Relaxed crystal structures

TbGa3 (Pm-3m), relaxed in r2SCAN:
{"group": "Pm-3m", "cell": {"a": 4.245}, "sites": [["Tb", "1a", 0, 0, 0], ["Ga", "3c", 0, 0.5, 0.5]]}

ScGa3 (Pm-3m), relaxed in BEEF-vdW:
{"group": "Pm-3m", "cell": {"a": 4.14}, "sites": [["Sc", "1a", 0, 0, 0], ["Ga", "3c", 0, 0.5, 0.5]]}

ScGa3 (I4/mmm), relaxed in r2SCAN:
{"group": "I4/mmm", "cell": {"a": 3.967, "c": 17.392}, "sites": [["Sc", "4e", 0, 0, 0.1191], ["Ga", "4c", 0, 0.5, 0], ["Ga", "4d", 0, 0.5, 0.25], ["Ga", "4e", 0, 0, 0.3767]]}
